Relaxed point defects in TiMgCu2O4 (C2/m)

Each is one defect in a periodic cell, named by the atoms that it adds and removes. Nearby atoms may have rearranged, and its site needn't be the most stable one. Unless it was free, the lattice is the bulk crystal's, which may come from another functional.

Cu in place of one Mg atom (Cu21Mg9O40Ti10, charge -1), loosely relaxed in r2SCAN:
80
Lattice="4.9421 -7.5678 5.1683 4.9421 7.5678 5.1683 -1.62 0 10.4009" pbc="T T T"
O 0.421 -0.033 3.754
Cu 2.231 -3.04 3.972
Cu 2.218 0.001 3.999
Cu 2.226 3.018 3.995
Ti 4.862 -1.528 5.121
Ti 4.888 4.551 5.133
O 5.843 -3.017 6.124
O 5.832 -0.002 6.129
O 5.833 3.021 6.133
O 5.841 6.042 6.122
Cu 1.907 -1.511 6.394
Cu 1.896 1.508 6.396
O 3.716 -4.512 6.61
O 3.709 -1.519 6.672
O 3.703 1.508 6.661
O 3.712 4.537 6.669
Cu 4.565 -6.058 7.757
Mg 4.538 -3.04 7.768
Mg 4.545 -0.015 7.765
Mg 4.537 3.034 7.768
Mg 4.542 6.061 7.766
O 5.371 -4.512 8.917
O 5.37 -1.517 8.862
O -0.375 -0.026 8.873
O 5.374 1.512 8.875
O 5.371 4.538 8.859
Cu 7.171 -1.513 9.139
Cu 1.424 -0.019 9.149
Cu 7.181 1.517 9.138
Cu 1.42 -3.021 9.187
Cu 1.425 3.043 9.157
O 3.243 -3.022 9.414
O 3.247 -0.005 9.397
O 3.247 3.024 9.402
O 3.242 6.037 9.411
O 3.127 -6.052 9.543
Ti 4.091 -4.567 10.342
Ti 4.062 1.507 10.309
Ti 4.213 -1.531 10.41
Ti -1.587 0.013 10.416
Ti 4.228 4.545 10.416
O 5.017 -6.059 11.316
O 5.031 -3.017 11.343
O 5.033 -0.001 11.318
O 5.039 3.018 11.322
O 5.026 6.041 11.341
Cu 6.853 0.004 11.54
Cu 1.173 1.515 11.502
Cu 6.861 3.021 11.532
Cu 6.852 -3.038 11.566
Cu 1.102 -1.528 11.58
O 8.651 -0.035 11.787
O 2.908 4.523 11.85
O 2.892 -4.524 11.894
O 2.904 -1.505 11.854
O 2.939 1.511 11.874
Mg 3.733 -6.059 12.965
Mg 3.728 -3.031 12.967
Mg 3.732 -0.001 12.966
Mg 3.729 3.021 12.969
Mg 3.73 6.049 12.968
O 4.569 -4.521 14.039
O 4.556 -1.504 14.083
O 4.519 1.51 14.062
O 4.561 4.525 14.078
Cu 6.359 -1.529 14.356
Cu 6.285 1.507 14.427
O 2.442 -6.057 14.618
O 2.433 -3.019 14.593
O 2.42 -0.001 14.611
O 2.427 3.024 14.618
O 2.431 6.033 14.593
Ti 9.007 0.015 15.498
Ti 3.395 -4.561 15.604
Ti 3.38 1.509 15.616
O 4.331 -6.067 16.384
Cu 6.048 -3.023 16.746
Cu 6.034 -0.022 16.776
Cu 6.035 3.036 16.786
O 7.832 -0.029 17.063

Mg in place of one O atom (Cu20Mg11O39Ti10, charge +2), loosely relaxed in r2SCAN:
80
Lattice="4.9421 -7.5678 5.1683 4.9421 7.5678 5.1683 -1.62 0 10.4009" pbc="T T T"
Cu 2.222 -2.974 3.989
Cu 2.215 2.976 3.999
O 4.033 -6.022 4.223
O 3.951 -0.002 4.216
O 4.03 6.018 4.217
Cu 1.805 -0.001 4.369
Ti 4.855 -1.479 5.126
Ti 4.849 1.473 5.124
O 5.845 -2.995 6.145
O 5.793 -0.001 6.108
O 5.842 2.993 6.143
O 5.893 -6.078 6.162
O 5.888 6.084 6.16
Cu 1.88 -1.519 6.419
Cu 1.878 1.519 6.426
O 3.717 -4.516 6.634
O 3.719 4.512 6.637
O 3.68 -1.517 6.672
O 3.68 1.514 6.675
Mg 4.462 -5.976 7.755
Mg 4.529 -3.006 7.776
Mg 4.532 0 7.757
Mg 4.531 3.003 7.776
Mg 4.466 5.976 7.753
O 5.354 -4.542 8.871
O 5.35 -1.502 8.888
O 5.353 1.502 8.889
O 5.36 4.54 8.87
O -0.42 0.001 8.966
Cu 1.439 -3.122 9.088
Cu 1.442 3.123 9.069
Cu 7.149 -1.501 9.158
Cu 1.386 0.004 9.181
Cu 7.151 1.499 9.165
O 3.277 -6.118 9.399
O 3.242 -3.051 9.417
O 3.207 0 9.416
O 3.243 3.052 9.414
O 3.283 6.116 9.397
Ti 9.681 -0.007 10.226
Ti 4.097 -1.507 10.348
Ti 4.229 -4.514 10.427
Ti 4.1 1.51 10.35
Ti 4.23 4.52 10.421
O 5.033 -3.02 11.346
Cu 1.167 -2.091 11.346
O 5.011 -0.001 11.317
Cu 1.175 2.091 11.296
O 5.032 3.019 11.344
O 5.001 -6.071 11.358
O 5.001 6.07 11.36
Cu 6.856 -3.049 11.57
Cu 6.852 0 11.592
Cu 6.854 3.043 11.568
O 2.899 4.551 11.85
O 2.896 -4.558 11.85
O 2.861 -1.515 11.864
O 8.688 0.001 11.904
O 2.86 1.51 11.861
Mg 0.401 0.012 12.345
Mg 3.733 -6.028 13.009
Mg 3.71 -3.015 12.981
Mg 3.751 -0.001 12.964
Mg 3.708 3.013 12.979
Mg 3.735 6.025 13.009
O 4.569 -4.52 14.067
O 4.55 -1.501 14.089
O 4.546 1.503 14.089
O 4.568 4.519 14.069
Cu 6.369 -1.455 14.334
Cu 6.365 1.453 14.333
O 2.427 -3.04 14.623
O 2.423 3.037 14.624
Ti 3.416 -4.485 15.622
Ti 8.889 0.002 15.628
Ti 3.415 4.482 15.621
Cu 6.046 -2.945 16.761
Cu 5.985 -0.004 16.777
Cu 6.042 2.943 16.757
O 7.788 -0.003 17.121

Mg in place of one O atom (Cu20Mg11O39Ti10, charge +4), loosely relaxed in r2SCAN:
80
Lattice="4.9421 -7.5678 5.1683 4.9421 7.5678 5.1683 -1.62 0 10.4009" pbc="T T T"
Ti 0.055 0.022 0.07
Cu 2.18 2.971 3.939
Cu 2.126 -3.417 4.145
O 3.99 -6.051 4.248
O 4.01 6.08 4.237
Cu 2.409 0.547 4.848
Ti 4.817 -4.521 5.105
Ti 4.822 4.558 5.098
O 5.78 -6.009 6.147
O 5.827 -3.043 6.124
O 5.788 0.054 6.147
O 5.812 3.028 6.105
O 5.792 6.046 6.147
Cu 1.889 -1.464 6.326
O 3.631 -4.443 6.625
O 3.693 -1.497 6.581
O 3.62 1.528 6.622
O 3.644 4.459 6.613
Cu 1.77 1.708 6.704
Mg 4.369 -5.917 7.681
Mg 4.455 0.024 7.747
Mg 4.337 5.927 7.681
Mg 4.507 -3.007 7.757
Mg 4.516 3.023 7.753
O 5.344 4.602 8.838
O 5.327 -4.593 8.852
O 5.32 -1.498 8.866
O -0.416 0.026 8.934
O 5.312 1.524 8.871
Cu 1.398 -3.139 9.095
Cu 7.13 -1.465 9.139
Cu 1.381 0.103 9.151
Cu 7.11 1.489 9.157
Cu 1.395 3.032 9.168
O 3.274 -6.134 9.38
O 3.207 -3.048 9.397
O 3.188 -0.001 9.397
O 3.217 3.086 9.41
O 3.289 6.159 9.39
Ti 4.131 -1.481 10.336
Ti 4.027 1.535 10.324
Ti 4.107 -4.514 10.369
Ti 4.181 4.554 10.405
Cu 1.085 -1.607 11.064
O 4.952 -6.098 11.342
O 4.986 -3.022 11.293
O 5.006 -0.006 11.287
O 4.98 3.042 11.322
O 5.007 6.159 11.304
Cu 6.797 -3.077 11.516
Cu 6.838 0.003 11.605
Cu 1.054 1.578 11.589
Cu 6.777 3.047 11.605
O 2.878 -4.554 11.849
O 2.895 4.609 11.831
O 2.791 -1.515 11.915
O 8.662 0.008 11.93
O 2.862 1.518 11.855
Mg 3.83 0.054 12.948
Mg 3.676 3.037 12.943
Mg 3.686 -6.019 13.034
Mg 3.804 -3.041 12.951
Mg 3.742 6.048 13.035
Mg 1.504 -1.421 13.467
O 4.527 -4.528 14.106
O 4.578 -1.503 14.055
O 4.565 1.547 14.077
O 4.53 4.526 14.082
Cu 6.385 -1.418 14.338
Cu 6.377 1.472 14.306
O 2.365 -2.966 14.534
O 2.42 -0.067 14.515
O 2.385 3.013 14.578
Ti 3.378 1.59 15.564
Ti 3.496 -1.504 15.652
Ti 8.781 0.017 15.736
Cu 6.033 -2.992 16.749
Cu 6.017 3.046 16.746
Cu 5.955 -0.018 16.848
O 7.728 -0.001 17.195

Mg in place of one O atom (Cu20Mg11O39Ti10, charge +3, atomic moments summing to 0.6 μB), loosely relaxed in r2SCAN:
80
Lattice="4.9421 -7.5678 5.1683 4.9421 7.5678 5.1683 -1.62 0 10.4009" pbc="T T T"
Cu 2.175 3.041 3.922
O 3.985 -6.043 4.227
Cu 2.135 -3.435 4.204
Cu 2.01 0.526 4.244
O 3.994 3.044 4.177
O 4.02 6.071 4.24
Ti 4.846 -4.535 5.133
Ti 4.804 1.536 5.104
O 5.775 -6.012 6.117
O 5.797 0.063 6.149
O 5.799 3.012 6.105
O 5.819 6.05 6.122
O 5.828 -3.038 6.155
Cu 1.906 -1.373 6.267
Cu 1.829 1.531 6.472
O 3.642 -4.479 6.648
O 3.701 -1.487 6.594
O 3.672 4.498 6.621
O 3.642 1.522 6.659
Mg 4.457 -5.953 7.71
Mg 4.427 5.957 7.714
Mg 4.469 -3 7.768
Mg 4.48 0.026 7.764
Mg 4.506 3.016 7.756
O 5.317 -4.538 8.866
O 5.33 -1.5 8.875
O -0.418 0.027 8.933
O 5.303 1.52 8.901
O 5.351 4.552 8.855
Cu 1.399 -3.116 9.128
Cu 1.383 0.091 9.141
Cu 7.142 -1.497 9.156
Cu 7.101 1.492 9.165
Cu 1.388 3.035 9.21
O 3.261 -6.107 9.379
O 3.205 -3.024 9.425
O 3.19 -0.013 9.416
O 3.207 3.079 9.422
O 3.306 6.147 9.39
Ti 3.973 1.551 10.318
Ti 4.081 -4.507 10.37
Ti 4.188 -1.471 10.377
Ti 9.848 -0.004 10.35
Ti 4.229 4.56 10.436
Cu 1.118 -1.539 11.09
O 4.963 -6.073 11.333
O 4.998 -3.022 11.315
O 5.019 -0.003 11.309
O 4.985 3.021 11.341
O 5.01 6.138 11.325
Cu 6.821 -3.022 11.53
Cu 6.852 -0.002 11.613
Cu 6.785 2.993 11.633
Cu 1.033 1.518 11.664
O 2.896 4.595 11.825
O 2.87 -4.544 11.865
O 8.675 0.004 11.933
O 2.855 1.507 11.885
O 2.808 -1.501 11.956
Mg 3.715 -6.016 13.017
Mg 3.805 -3.039 12.973
Mg 3.846 0.059 12.968
Mg 3.68 3.038 12.959
Mg 3.714 6.047 13.03
Mg 1.503 -1.435 13.509
O 4.527 -4.524 14.113
O 4.575 -1.496 14.077
O 4.541 1.549 14.115
O 4.538 4.53 14.056
Cu 6.354 1.501 14.33
Cu 6.394 -1.425 14.351
O 2.369 -2.962 14.556
O 2.377 -0.013 14.565
Ti 3.347 4.523 15.585
Ti 3.509 -1.492 15.694
Ti 8.836 0.024 15.686
Cu 6.007 3.01 16.735
Cu 6.035 -2.995 16.761
Cu 5.978 0.024 16.795
O 7.758 0.011 17.15

Mg in place of one Cu atom (Cu19Mg11O40Ti10, charge +1), loosely relaxed in r2SCAN:
80
Lattice="4.9421 -7.5678 5.1683 4.9421 7.5678 5.1683 -1.62 0 10.4009" pbc="T T T"
O 0.397 0 3.686
Cu 2.23 -3.092 3.98
Mg 2.221 0.041 4.016
Cu 2.234 3.094 3.971
Ti 4.928 -4.544 5.158
Ti 4.93 4.548 5.157
O 5.834 -6.057 6.123
O 5.846 -3.03 6.125
O 5.844 -0.001 6.144
O 5.848 3.031 6.127
O 5.834 6.056 6.12
Cu 1.898 -1.566 6.454
Cu 1.9 1.568 6.464
O 3.703 -1.517 6.639
O 3.705 1.515 6.64
O 3.706 -4.54 6.661
O 3.708 4.536 6.66
Mg 4.515 -6.054 7.76
Mg 4.537 -3.031 7.764
Mg 4.516 -0.001 7.762
Mg 4.536 3.03 7.765
Mg 4.519 6.052 7.76
O 5.381 -4.546 8.869
O 5.358 -1.512 8.866
O -0.387 0.001 8.908
O 5.358 1.513 8.868
O 5.378 4.545 8.871
Cu 7.163 -1.513 9.131
Cu 7.163 1.513 9.131
Cu 1.423 -3.041 9.158
Cu 1.413 -0.001 9.165
Cu 1.419 3.037 9.165
O 3.238 -6.041 9.416
O 3.245 -3.038 9.41
O 3.231 -0.001 9.404
O 3.241 3.034 9.411
O 3.238 6.041 9.415
Ti 9.873 0 10.33
Ti 4.153 -4.536 10.378
Ti 4.128 -1.511 10.361
Ti 4.127 1.508 10.361
Ti 4.149 4.53 10.378
O 5.041 -6.069 11.314
O 5.028 -3.021 11.322
O 5.018 -0.001 11.319
O 5.026 3.018 11.325
O 5.037 6.067 11.314
Cu 1.098 -1.534 11.543
Cu 6.84 -0.001 11.544
Cu 6.849 -3.024 11.565
Cu 1.095 1.531 11.561
Cu 6.847 3.026 11.564
O 8.638 -0.002 11.815
O 2.913 -4.549 11.861
O 2.889 -1.516 11.857
O 2.887 1.511 11.862
O 2.909 4.546 11.863
Mg 3.747 -6.056 12.967
Mg 3.719 -3.028 12.966
Mg 3.735 -0.001 12.968
Mg 3.719 3.026 12.967
Mg 3.746 6.055 12.968
O 4.558 -4.537 14.079
O 4.564 -1.522 14.062
O 4.566 1.521 14.061
O 4.561 4.537 14.078
Cu 6.361 -1.532 14.345
Cu 6.362 1.533 14.346
O 2.426 -6.051 14.606
O 2.428 -3.018 14.616
O 2.459 0 14.612
O 2.431 3.017 14.615
O 2.426 6.049 14.605
Ti 9.012 -0.002 15.524
Ti 3.378 -1.519 15.578
Ti 3.388 1.521 15.581
Cu 6.048 -3.025 16.773
Cu 6.042 0 16.786
Cu 6.051 3.018 16.768
O 7.841 -0.001 17.039

Ti in place of one O atom (Cu20Mg10O39Ti11, charge +2), loosely relaxed in r2SCAN:
80
Lattice="4.9421 -7.5678 5.1683 4.9421 7.5678 5.1683 -1.62 0 10.4009" pbc="T T T"
Cu 2.244 -2.955 3.944
Cu 2.235 2.943 3.942
Cu 1.943 0.006 3.954
O 3.997 0.001 4.225
Ti 4.883 -1.456 5.157
Ti 4.896 1.452 5.163
Ti 4.969 4.414 5.207
O 5.828 -0.002 6.139
O 5.935 -5.912 6.231
O 5.844 -2.989 6.165
O 5.835 2.991 6.161
O 5.93 5.898 6.23
Cu 1.896 -1.38 6.338
Cu 1.894 1.383 6.349
O 3.73 -4.562 6.663
O 3.687 -1.502 6.669
O 3.686 1.496 6.669
O 3.724 4.558 6.671
Mg 4.595 -6.004 7.809
Mg 4.468 -3.018 7.791
Mg 4.584 -0.001 7.784
Mg 4.468 3.015 7.79
Mg 4.599 5.999 7.808
O -0.257 0.002 8.801
Cu 1.585 0.023 8.797
O 5.37 -4.511 8.897
O 5.334 -1.551 8.878
O 5.343 1.548 8.873
O 5.378 4.506 8.897
Cu 7.114 -1.802 9
Cu 7.123 1.812 8.981
Cu 1.436 3.052 9.24
Cu 1.426 -3.061 9.254
O 3.307 -6.111 9.41
O 3.296 0.005 9.426
O 3.312 6.107 9.41
O 3.236 -3.046 9.47
O 3.245 3.046 9.469
Ti 8.63 0.007 10.205
Ti 4.21 -4.517 10.435
Ti 4.123 -1.507 10.387
Ti 4.147 1.513 10.392
Ti 4.216 4.527 10.432
Ti -0.294 -0.008 10.647
O 5.008 -6.069 11.359
O 5.067 -3.037 11.357
O 5.025 -0.005 11.355
O 5.074 3.039 11.355
O 5.007 6.071 11.365
Cu 6.873 -3.004 11.595
Cu 6.879 3.012 11.588
O 2.908 -4.537 11.882
Cu 1.173 -1.818 11.863
O 2.959 -1.543 11.923
O 2.969 1.541 11.915
Cu 1.181 1.804 11.852
O 2.914 4.531 11.884
Cu 6.741 -0.024 12.01
O 8.613 -0.003 12.06
Mg 3.736 -6.014 13.011
Mg 3.806 -3.024 13.007
Mg 3.736 -0.001 12.996
Mg 3.806 3.024 13.005
Mg 3.735 6.014 13.013
O 4.583 -4.552 14.12
O 4.594 -1.5 14.132
O 4.592 1.501 14.128
O 4.573 4.551 14.126
Cu 6.409 -1.437 14.337
Cu 6.406 1.433 14.339
O 2.369 -5.932 14.553
O 2.446 -3.009 14.621
O 2.437 3.002 14.621
O 2.362 5.942 14.558
Ti 3.377 -4.416 15.619
Ti 8.939 0.004 15.641
Cu 6.05 -3.02 16.83
Cu 6.019 -0.002 16.784
Cu 6.042 3.026 16.828
O 7.811 -0.002 17.139

Ti in place of one O atom (Cu20Mg10O39Ti11, charge +4), loosely relaxed in r2SCAN:
80
Lattice="4.9421 -7.5678 5.1683 4.9421 7.5678 5.1683 -1.62 0 10.4009" pbc="T T T"
O 0.322 0.006 3.612
Cu 2.197 -2.959 3.954
Cu 2.132 0.012 3.96
Cu 2.197 2.916 3.954
O 4.016 -3.006 4.234
O 4.011 3.008 4.242
O 3.952 0.008 4.333
Ti 4.859 4.563 5.116
Ti 4.858 -1.514 5.226
Ti 4.955 1.515 5.273
O 5.785 -6.098 6.139
O 5.818 -3.053 6.146
O 5.771 6.107 6.123
O 5.83 0.004 6.184
O 5.801 3.08 6.153
Cu 1.925 -1.476 6.477
Cu 1.925 1.462 6.477
O 3.663 -4.565 6.609
O 3.634 4.604 6.613
O 3.735 -1.514 6.808
O 3.736 1.516 6.806
Mg 4.426 -6.056 7.715
Mg 4.482 -3.119 7.73
Mg 4.433 3.148 7.708
Mg 4.456 6.061 7.721
Mg 4.587 -0.004 7.84
Cu 7.287 -2.23 8.699
Cu 7.31 2.143 8.753
O 5.338 4.537 8.84
O 5.336 -4.549 8.852
O -0.342 -0.001 8.879
Cu 1.4 -2.938 9.144
Cu 1.426 2.963 9.147
O 5.637 -1.348 9.172
Cu 1.479 -0.004 9.193
O 5.675 1.274 9.236
O 3.188 -6.034 9.398
O 3.241 -2.988 9.368
O 3.264 2.974 9.374
O 3.199 6.025 9.403
O 3.342 0.001 9.498
Ti 6.858 -0.062 10.027
Ti -1.526 0.01 10.336
Ti 4.215 -4.608 10.42
Ti 3.97 -1.628 10.401
Ti 3.995 1.616 10.404
Ti 4.252 4.601 10.433
O 5.049 -6.076 11.296
O 4.971 -3.034 11.343
O 4.996 3.027 11.349
O 5.049 6.088 11.303
O 8.253 0.017 11.499
Cu 6.778 -2.948 11.583
Cu 1.055 -1.43 11.612
Cu 1.067 1.423 11.633
Cu 6.809 3.058 11.573
O 2.876 -4.526 11.828
O 2.889 4.523 11.816
O 2.892 -1.46 11.911
O 2.907 1.459 11.905
Cu 6.263 -0.1 12.303
Mg 3.74 -6.052 12.94
Mg 3.717 6.07 12.937
Mg 3.717 -3.029 13.009
Mg 3.712 3.033 13.011
Mg 3.593 0.003 13.128
O 4.563 -4.542 14.078
O 4.504 1.515 14.137
O 4.528 4.57 14.089
O 4.509 -1.501 14.154
Cu 6.31 -1.503 14.384
Cu 6.306 1.468 14.354
O 2.44 -6.058 14.553
Ti 3.313 -4.55 15.55
Ti 8.953 -0.001 15.456
Cu 6.026 -3.067 16.748
Cu 6.034 0.017 16.766
Cu 6.01 3.064 16.788
O 7.837 0.008 17.011
O 7.309 -1.463 19.719

Ti in place of one O atom (Cu20Mg10O39Ti11, charge +6), loosely relaxed in r2SCAN:
80
Lattice="4.9421 -7.5678 5.1683 4.9421 7.5678 5.1683 -1.62 0 10.4009" pbc="T T T"
Cu 2.124 -2.922 3.923
Cu 2.142 3.016 3.963
O 3.961 2.997 4.157
O 4.068 6.067 4.286
O 4.137 -6.097 4.375
Cu 2.222 -0.293 4.472
Ti 4.714 -4.362 5.025
Ti 4.785 1.529 5.107
Ti 4.921 4.471 5.174
O 5.791 -3.011 6.102
O 5.763 0.021 6.149
O 5.774 2.958 6.117
O 5.778 5.854 6.203
Cu 1.813 1.443 6.351
Cu 1.823 -1.546 6.459
O 3.723 -4.524 6.647
O 3.592 4.425 6.613
O 3.64 -1.528 6.65
O 3.606 1.483 6.662
Mg 4.451 0.015 7.746
Mg 4.482 2.99 7.737
Mg 4.325 5.904 7.669
Mg 4.37 -5.954 7.787
Mg 4.519 -3.013 7.754
Cu 1.469 0.026 8.556
O 5.419 1.489 8.849
O 5.286 -4.571 8.913
O 5.365 -1.467 8.854
O -0.335 -0.044 8.891
O 5.278 4.579 8.869
Cu 1.394 -3.073 9.185
Cu 7.184 -1.428 9.196
Cu 7.233 1.433 9.231
Cu 1.405 3.038 9.273
O 3.207 -6.123 9.423
O 3.213 -2.968 9.444
O 3.244 6.153 9.388
O 3.119 0.063 9.531
O 3.243 2.976 9.464
Ti 4.006 4.562 10.324
Ti 3.947 -4.531 10.351
Ti 4.313 -1.536 10.355
Ti -1.489 -0.104 10.445
Ti 4.398 1.595 10.369
Ti 1.799 0.205 11.049
O 4.937 -6.128 11.308
O 4.939 -3.016 11.349
O 5.073 0.002 11.346
O 5.019 3.088 11.349
O 4.955 6.128 11.307
Cu 6.756 -3.068 11.546
O 0.007 0.786 11.477
Cu 6.941 0.052 11.61
Cu 6.847 3.017 11.568
O 2.71 -1.304 11.818
O 2.833 1.465 11.847
O 2.85 -4.552 11.919
Cu 0.98 -2.085 11.853
O 8.795 0.042 11.938
Cu 0.712 2.488 11.886
O 2.848 4.584 11.858
Mg 3.74 -3.019 12.988
Mg 3.7 3.043 12.978
Mg 3.719 5.999 13.049
Mg 3.761 -6.027 13.082
Mg 3.867 0.018 13.054
O 4.551 -1.539 14.069
O 4.526 1.552 14.1
O 4.535 4.5 14.093
O 4.541 -4.514 14.177
Cu 6.351 -1.46 14.337
Cu 6.32 1.505 14.349
O 2.326 -2.956 14.514
O 2.429 -0.018 14.566
Ti 3.379 -1.42 15.615
Ti 8.772 0.005 15.797
Cu 5.996 -2.809 16.728
Cu 5.983 2.941 16.764
Cu 5.928 0.016 16.867
O 7.702 0.01 17.238

Ti in place of one O atom (Cu20Mg10O39Ti11, charge +3, atomic moments summing to 0.6 μB), loosely relaxed in r2SCAN:
80
Lattice="4.9421 -7.5678 5.1683 4.9421 7.5678 5.1683 -1.62 0 10.4009" pbc="T T T"
Cu 2.247 -2.966 3.949
Cu 2.242 2.955 3.946
Cu 2.096 0.012 4.042
O 4.026 0.001 4.212
Ti 4.907 -1.469 5.161
Ti 4.921 1.465 5.167
O 5.817 -0.003 6.141
O 5.851 -2.992 6.158
O 5.845 2.993 6.157
O 5.927 -5.93 6.268
Cu 1.894 -1.394 6.345
O 5.92 5.919 6.269
Cu 1.894 1.4 6.36
O 3.718 -4.531 6.644
O 3.687 -1.503 6.659
O 3.688 1.498 6.661
O 3.711 4.525 6.652
Mg 4.504 -5.956 7.775
Mg 4.483 -3.015 7.785
Mg 4.575 -0.001 7.783
Mg 4.484 3.011 7.786
Mg 4.505 5.951 7.774
O -0.252 0.002 8.806
Cu 1.587 0.025 8.807
O 5.377 -4.549 8.887
O 5.336 -1.55 8.875
O 5.345 1.549 8.873
O 5.382 4.547 8.889
Cu 7.117 -1.796 9.002
Cu 7.126 1.806 8.984
Cu 1.44 -3.071 9.239
Cu 1.448 3.058 9.226
O 3.303 -6.124 9.411
O 3.296 0.005 9.426
O 3.304 6.119 9.41
O 3.25 -3.062 9.461
O 3.256 3.059 9.463
Ti 8.606 0.007 10.202
Ti 4.206 -4.52 10.429
Ti 4.126 -1.507 10.383
Ti 4.15 1.507 10.389
Ti 4.204 4.522 10.426
Ti -0.276 -0.008 10.654
O 5.009 -6.109 11.341
O 5.062 -3.047 11.348
O 5.068 3.05 11.349
O 5.008 6.111 11.341
O 5.022 -0.005 11.354
Cu 6.863 -3.043 11.582
Cu 6.869 3.052 11.573
O 2.922 -4.556 11.88
Cu 1.168 -1.822 11.863
O 2.953 -1.549 11.911
O 2.963 1.55 11.91
Cu 1.176 1.809 11.852
O 2.926 4.552 11.883
Cu 6.735 -0.022 12.009
O 8.609 -0.003 12.068
Mg 3.749 -6.013 13.025
Mg 3.805 -3.026 13.001
Mg 3.734 0 12.99
Mg 3.806 3.027 13.002
Mg 3.75 6.015 13.026
O 4.593 -4.554 14.123
O 4.594 -1.502 14.121
O 4.595 1.505 14.122
O 4.586 4.556 14.131
Cu 6.403 -1.434 14.337
Cu 6.403 1.429 14.344
O 2.372 -5.933 14.562
O 2.453 -3.015 14.618
O 2.446 3.008 14.619
O 2.366 5.941 14.566
Ti 3.379 -4.422 15.606
Ti 3.356 4.419 15.599
Ti 8.856 0 15.705
Cu 6.058 -3.014 16.83
Cu 5.995 -0.002 16.8
Cu 6.053 3.014 16.824
O 7.772 -0.001 17.182

Ti in place of one O atom (Cu20Mg10O39Ti11, charge +5, atomic moments summing to 0.8 μB), loosely relaxed in r2SCAN:
80
Lattice="4.9421 -7.5678 5.1683 4.9421 7.5678 5.1683 -1.62 0 10.4009" pbc="T T T"
O 0.336 0.007 3.624
Cu 2.181 -2.93 3.961
Cu 2.137 0.014 3.993
Cu 2.18 2.872 3.966
O 3.998 -2.99 4.23
O 3.991 2.996 4.24
O 3.951 0.009 4.355
Ti 4.871 -4.539 5.126
Ti 4.806 4.563 5.101
Ti 4.87 -1.508 5.241
Ti 4.963 1.523 5.277
O 5.81 -6.075 6.135
O 5.8 -3.073 6.128
O 5.775 3.115 6.134
O 5.78 6.095 6.109
O 5.835 0.005 6.188
Cu 1.926 -1.476 6.502
Cu 1.934 1.452 6.497
O 3.648 -4.586 6.608
O 3.608 4.645 6.613
O 3.746 -1.513 6.819
O 3.755 1.514 6.821
Mg 4.454 -6.049 7.727
Mg 4.464 -3.145 7.709
Mg 4.396 3.183 7.682
Mg 4.499 6.058 7.734
Mg 4.633 -0.007 7.861
Cu 7.247 -2.343 8.658
Cu 7.269 2.231 8.745
O 5.326 4.532 8.843
O 5.324 -4.545 8.859
O -0.329 -0.004 8.862
Cu 1.352 -2.919 9.123
Cu 1.384 2.96 9.132
O 5.677 -1.342 9.241
Cu 1.502 -0.004 9.165
O 3.199 -3.008 9.342
O 8.816 -1.378 9.348
O 5.735 1.228 9.35
O 3.19 -6.041 9.405
O 8.931 1.441 9.352
O 3.229 2.991 9.352
O 3.199 6.032 9.414
O 3.372 0.006 9.485
Ti 7.103 -0.097 9.946
Ti 3.954 -1.666 10.33
Ti 3.992 1.658 10.344
Ti 4.2 -4.624 10.429
Ti -1.425 0.032 10.351
Ti 4.242 4.615 10.441
O 5.05 -6.07 11.311
O 4.953 -3.026 11.329
O 4.987 3.031 11.338
O 5.045 6.088 11.316
Cu 6.751 -2.915 11.61
Cu 1.076 -1.429 11.564
O 8.302 0.034 11.552
Cu 1.1 1.426 11.59
Cu 6.797 3.086 11.575
O 2.853 -4.524 11.825
O 2.869 4.52 11.811
O 2.918 -1.438 11.871
O 2.946 1.441 11.869
Cu 6.616 -0.218 12.459
Mg 3.698 -6.057 12.94
Mg 3.662 6.082 12.935
Mg 3.7 -3.018 12.994
Mg 3.702 3.027 13
Mg 3.547 0.003 13.146
O 4.513 -4.56 14.073
O 4.504 -1.496 14.135
O 4.503 1.508 14.125
O 4.467 4.601 14.085
Cu 6.297 -1.549 14.429
Cu 6.305 1.467 14.351
Ti 8.971 0.003 15.467
Cu 6.009 -3.098 16.722
Cu 6.032 0.031 16.759
Cu 5.987 3.092 16.777
O 7.829 0.013 17.006
